Relaxed structures: Fm-3m Al(111) on P63/m Ba4Ta2O9(0001)

19 cells of Al(111) on 4 of Ba4Ta2O9(0001), with [2-53] along [1-210]; the film is strained by −1.0% and −1.0% in the plane and +0.9% along its normal. The learned potential PET-MAD placed the film on the substrate, for up to three pairs of terminations. DFT then relaxed up to 6 Å on each side of the interface, with the rest of the substrate held and the rest of the film rigid, and the same atoms of each slab alone.

The interface (Al114Ba48O108Ta24), relaxed in r2SCAN+rVV10:
294
Lattice="6.0694 10.5126 0 -12.1389 0 0 0 0 53.76" pbc="T T F"
Ba -6.033 10.47 7.405
Ba 0.036 10.47 7.405
O -4.056 10.033 8.722
O 2.014 10.033 8.722
O -6.428 1.758 8.89
O -0.359 1.758 8.89
O -4.518 4.026 8.941
O 1.551 4.026 8.941
O -3.463 7.179 8.917
O 2.607 7.179 8.917
O -1.27 9.132 8.884
O 4.799 9.132 8.884
O -7.381 4.54 8.972
O -1.311 4.54 8.972
Ba -6.027 6.808 9.236
Ba 0.042 6.808 9.236
Ba -9.107 1.915 9.363
Ba -3.038 1.915 9.363
Ta -6.088 3.471 9.747
Ta -0.018 3.471 9.747
Ta -2.981 8.76 9.725
Ta 3.088 8.76 9.725
Ba -9.096 5.264 11.063
Ba -3.027 5.264 11.063
O -5.811 5 11.226
O 0.258 5 11.226
O -1.855 7.766 11.22
O 4.215 7.766 11.22
O -4.467 8.309 11.19
O 1.602 8.309 11.19
O -2.719 10.291 11.224
O 3.35 10.291 11.224
Ba -6.073 0.001 11.321
Ba -0.004 0.001 11.321
O -4.894 2.469 11.254
O 1.175 2.469 11.254
O -7.532 2.931 11.267
O -1.462 2.931 11.267
Ta -6.069 3.504 12.717
Ta 0 3.504 12.717
Ta -3.035 8.761 12.717
Ta 3.035 8.761 12.717
Ba -9.104 1.752 13.164
Ba -3.035 1.752 13.164
Ba -6.069 7.008 13.164
Ba 0 7.008 13.164
O -6.485 1.862 13.561
O -0.415 1.862 13.561
O -4.439 3.966 13.561
O 1.63 3.966 13.561
O -7.284 4.685 13.561
O -1.214 4.685 13.561
O -3.45 7.118 13.561
O 2.619 7.118 13.561
O -1.405 9.222 13.561
O 4.665 9.222 13.561
O -4.249 9.941 13.561
O 1.82 9.941 13.561
Ba -6.069 0 15.335
Ba 0 0 15.335
Ba -3.035 5.256 15.335
Ba 3.035 5.256 15.335
O -7.89 0.571 17.109
O -1.82 0.571 17.109
O -10.734 1.291 17.109
O -4.665 1.291 17.109
O -8.689 3.394 17.109
O -2.619 3.394 17.109
O -4.855 5.827 17.109
O 1.215 5.827 17.109
O -7.7 6.547 17.109
O -1.63 6.547 17.109
O -5.654 8.651 17.109
O 0.416 8.651 17.109
Ba -6.069 3.504 17.506
Ba 0 3.504 17.506
Ba -3.035 8.761 17.506
Ba 3.035 8.761 17.506
Ta -9.104 1.752 17.953
Ta -3.035 1.752 17.953
Ta -6.069 7.008 17.953
Ta 0 7.008 17.953
Ba -6.069 0 19.439
Ba 0 0 19.439
O -9.394 0.235 19.439
O -3.325 0.235 19.439
O -7.645 2.26 19.439
O -1.576 2.26 19.439
O -10.273 2.762 19.439
O -4.204 2.762 19.439
Ba -3.035 5.256 19.439
Ba 3.035 5.256 19.439
O -6.359 5.491 19.439
O -0.29 5.491 19.439
O -4.61 7.516 19.439
O 1.459 7.516 19.439
O -7.239 8.018 19.439
O -1.169 8.018 19.439
Ta -9.104 1.752 20.925
Ta -3.035 1.752 20.925
Ta -6.069 7.008 20.925
Ta 0 7.008 20.925
Ba -6.069 3.504 21.373
Ba 0 3.504 21.373
Ba -3.035 8.761 21.373
Ba 3.035 8.761 21.373
O -7.89 0.571 21.77
O -1.82 0.571 21.77
O -10.734 1.291 21.77
O -4.665 1.291 21.77
O -8.689 3.394 21.77
O -2.619 3.394 21.77
O -4.855 5.827 21.77
O 1.215 5.827 21.77
O -7.7 6.547 21.77
O -1.63 6.547 21.77
O -5.654 8.651 21.77
O 0.416 8.651 21.77
Ba -6.069 0 23.544
Ba 0 0 23.544
Ba -3.035 5.256 23.544
Ba 3.035 5.256 23.544
O -6.485 1.862 25.318
O -0.415 1.862 25.318
O -4.439 3.966 25.318
O 1.63 3.966 25.318
O -7.284 4.685 25.318
O -1.214 4.685 25.318
O -3.45 7.118 25.318
O 2.619 7.118 25.318
O -1.405 9.222 25.318
O 4.665 9.222 25.318
O -4.249 9.941 25.318
O 1.82 9.941 25.318
Ba -9.104 1.752 25.714
Ba -3.035 1.752 25.714
Ba -6.069 7.008 25.714
Ba 0 7.008 25.714
Ta -6.069 3.503 26.17
Ta 0.001 3.503 26.17
Ta -3.035 8.763 26.15
Ta 3.034 8.764 26.151
Ba -3.041 5.257 27.549
Ba 3.029 5.258 27.548
O -5.748 5.027 27.646
O 0.319 5.028 27.646
O -1.864 7.738 27.631
O 4.205 7.739 27.632
O -4.501 8.207 27.605
O 1.569 8.206 27.607
O -4.9 2.488 27.657
O 1.172 2.49 27.656
O -7.503 3.043 27.697
O -1.432 3.041 27.698
O -2.771 10.259 27.652
O 3.297 10.259 27.651
Ba -6.064 0.007 27.788
Ba 0.005 0.007 27.784
Ta -3.054 8.739 29.133
Ta 3.013 8.739 29.134
Ta -6.017 3.491 29.155
Ta 0.05 3.493 29.154
Ba -6.072 7.186 29.518
Ba -0.002 7.18 29.52
Ba -9.072 1.553 29.65
Ba -2.991 1.548 29.662
O -4.358 9.81 29.91
O 1.711 9.812 29.911
O -6.509 1.931 30.003
O -0.428 1.928 30.002
O -4.297 3.852 29.959
O 1.77 3.864 29.956
O -3.42 7.023 29.953
O 2.653 7.025 29.959
O -1.495 9.281 29.974
O 4.573 9.289 29.972
O -7.067 4.797 30.114
O -1.008 4.791 30.113
Ba -9.044 5.194 31.436
Ba -2.985 5.201 31.436
Al -7.283 0.322 34.584
Al -2.495 0.871 34.586
Al -9.839 1.429 34.597
Al -5.049 1.981 34.606
Al -0.258 2.532 34.602
Al -7.601 3.091 34.647
Al -5.677 7.514 34.631
Al -0.893 8.065 34.613
Al 3.898 8.618 34.598
Al -3.449 9.178 34.593
Al 1.34 9.727 34.581
Al -6.007 10.281 34.577
Al -2.806 3.628 34.734
Al 1.974 4.185 34.743
Al -5.361 4.747 34.663
Al -0.571 5.298 34.664
Al 1.666 6.96 34.674
Al -7.904 5.859 34.762
Al -3.127 6.42 34.772
Al -5.693 0.493 36.981
Al -0.9 1.046 36.979
Al -8.246 1.598 36.985
Al -3.458 2.142 37.001
Al 1.334 2.695 37.007
Al -6.008 3.257 37.001
Al -1.208 3.81 37.018
Al -8.56 4.361 37.04
Al -3.775 4.918 37.042
Al 1.019 5.479 37.027
Al -6.314 6.033 37.024
Al -1.525 6.588 37.025
Al 3.254 7.146 37.022
Al -4.096 7.704 37.017
Al 0.698 8.251 36.992
Al -6.651 8.801 36.984
Al -1.858 9.352 36.982
Al 2.932 9.903 36.977
Al -4.415 10.455 36.977
Al -8.879 0.116 39.314
Al -4.088 0.669 39.314
Al 0.704 1.223 39.314
Al -6.643 1.776 39.314
Al -1.851 2.329 39.314
Al -9.199 2.883 39.314
Al -4.407 3.436 39.314
Al 0.385 3.989 39.314
Al -6.963 4.542 39.314
Al -2.171 5.096 39.314
Al 2.621 5.649 39.314
Al -4.726 6.202 39.314
Al 0.065 6.756 39.314
Al -7.282 7.309 39.314
Al -2.49 7.862 39.314
Al 2.301 8.415 39.314
Al -5.046 8.969 39.314
Al -0.254 9.522 39.314
Al 4.537 10.075 39.314
Al -7.282 0.301 41.633
Al -2.49 0.854 41.633
Al -9.838 1.407 41.633
Al -5.046 1.96 41.633
Al -0.254 2.514 41.633
Al -7.601 3.067 41.633
Al -2.81 3.62 41.633
Al 1.982 4.174 41.633
Al -5.365 4.727 41.633
Al -0.574 5.28 41.633
Al -7.921 5.833 41.633
Al -3.129 6.387 41.633
Al 1.662 6.94 41.633
Al -5.685 7.493 41.633
Al -0.893 8.047 41.633
Al 3.899 8.6 41.633
Al -3.449 9.153 41.633
Al 1.343 9.707 41.633
Al -6.004 10.26 41.633
Al -5.682 0.485 43.945
Al -0.89 1.039 43.945
Al -8.238 1.592 43.945
Al -3.446 2.145 43.945
Al 1.346 2.699 43.945
Al -6.002 3.252 43.945
Al -1.21 3.805 43.945
Al -8.557 4.358 43.945
Al -3.765 4.912 43.945
Al 1.026 5.465 43.945
Al -6.321 6.018 43.945
Al -1.529 6.572 43.945
Al 3.262 7.125 43.945
Al -4.085 7.678 43.945
Al 0.707 8.232 43.945
Al -6.64 8.785 43.945
Al -1.849 9.338 43.945
Al 2.943 9.891 43.945
Al -4.404 10.445 43.945
Al -8.881 0.113 46.276
Al -4.089 0.666 46.276
Al 0.703 1.22 46.276
Al -6.644 1.773 46.276
Al -1.853 2.326 46.276
Al -9.2 2.879 46.276
Al -4.408 3.433 46.276
Al 0.383 3.986 46.276
Al -6.964 4.539 46.276
Al -2.172 5.093 46.276
Al 2.619 5.646 46.276
Al -4.728 6.199 46.276
Al 0.064 6.753 46.276
Al -7.283 7.306 46.276
Al -2.492 7.859 46.276
Al 2.3 8.412 46.276
Al -5.047 8.966 46.276
Al -0.255 9.519 46.276
Al 4.536 10.072 46.276

The strained slab of Fm-3m Al(111) alone (Al114), relaxed in r2SCAN+rVV10:
114
Lattice="6.0694 10.5126 0 -12.1389 0 0 0 0 25.6" pbc="T T F"
Al -7.286 0.313 6.975
Al -2.495 0.866 6.975
Al -9.842 1.419 6.975
Al -5.05 1.973 6.975
Al -0.258 2.526 6.975
Al -7.606 3.079 6.975
Al -2.814 3.633 6.975
Al 1.978 4.186 6.975
Al -5.37 4.739 6.975
Al -0.578 5.292 6.975
Al -7.925 5.846 6.975
Al -3.133 6.399 6.975
Al 1.658 6.952 6.975
Al -5.689 7.505 6.975
Al -0.897 8.059 6.975
Al 3.894 8.612 6.975
Al -3.453 9.165 6.975
Al 1.339 9.719 6.975
Al -6.008 10.272 6.975
Al -5.692 0.492 9.331
Al -0.901 1.045 9.331
Al -8.248 1.598 9.331
Al -3.456 2.151 9.331
Al 1.335 2.705 9.331
Al -6.012 3.258 9.331
Al -1.22 3.811 9.331
Al -8.567 4.365 9.331
Al -3.776 4.918 9.331
Al 1.016 5.471 9.331
Al -6.331 6.025 9.331
Al -1.539 6.578 9.331
Al 3.252 7.131 9.331
Al -4.095 7.684 9.331
Al 0.697 8.238 9.331
Al -6.651 8.791 9.331
Al -1.859 9.344 9.331
Al 2.933 9.898 9.331
Al -4.415 10.451 9.331
Al -8.883 0.119 11.641
Al -4.092 0.672 11.641
Al 0.7 1.225 11.641
Al -6.647 1.779 11.641
Al -1.856 2.332 11.641
Al -9.203 2.885 11.641
Al -4.411 3.439 11.641
Al 0.38 3.992 11.641
Al -6.967 4.545 11.641
Al -2.175 5.098 11.641
Al 2.616 5.652 11.641
Al -4.731 6.205 11.641
Al 0.061 6.758 11.641
Al -7.286 7.312 11.641
Al -2.495 7.865 11.641
Al 2.297 8.418 11.641
Al -5.05 8.972 11.641
Al -0.258 9.525 11.641
Al 4.533 10.078 11.641
Al -7.286 0.303 13.959
Al -2.495 0.857 13.959
Al -9.842 1.41 13.959
Al -5.05 1.963 13.959
Al -0.258 2.516 13.959
Al -7.606 3.07 13.959
Al -2.814 3.623 13.959
Al 1.978 4.176 13.959
Al -5.37 4.73 13.959
Al -0.578 5.283 13.959
Al -7.925 5.836 13.959
Al -3.133 6.389 13.959
Al 1.658 6.943 13.959
Al -5.689 7.496 13.959
Al -0.897 8.049 13.959
Al 3.894 8.603 13.959
Al -3.453 9.156 13.959
Al 1.339 9.709 13.959
Al -6.009 10.262 13.959
Al -5.686 0.488 16.271
Al -0.895 1.041 16.271
Al -8.242 1.595 16.271
Al -3.45 2.148 16.271
Al 1.341 2.701 16.271
Al -6.006 3.255 16.271
Al -1.214 3.808 16.271
Al -8.561 4.361 16.271
Al -3.77 4.914 16.271
Al 1.022 5.468 16.271
Al -6.325 6.021 16.271
Al -1.533 6.574 16.271
Al 3.258 7.128 16.271
Al -4.089 7.681 16.271
Al 0.703 8.234 16.271
Al -6.645 8.787 16.271
Al -1.853 9.341 16.271
Al 2.939 9.894 16.271
Al -4.408 10.447 16.271
Al -8.885 0.116 18.603
Al -4.093 0.669 18.603
Al 0.699 1.222 18.603
Al -6.649 1.776 18.603
Al -1.857 2.329 18.603
Al -9.204 2.882 18.603
Al -4.412 3.435 18.603
Al 0.379 3.989 18.603
Al -6.968 4.542 18.603
Al -2.176 5.095 18.603
Al 2.615 5.649 18.603
Al -4.732 6.202 18.603
Al 0.06 6.755 18.603
Al -7.287 7.309 18.603
Al -2.496 7.862 18.603
Al 2.296 8.415 18.603
Al -5.051 8.968 18.603
Al -0.26 9.522 18.603
Al 4.532 10.075 18.603
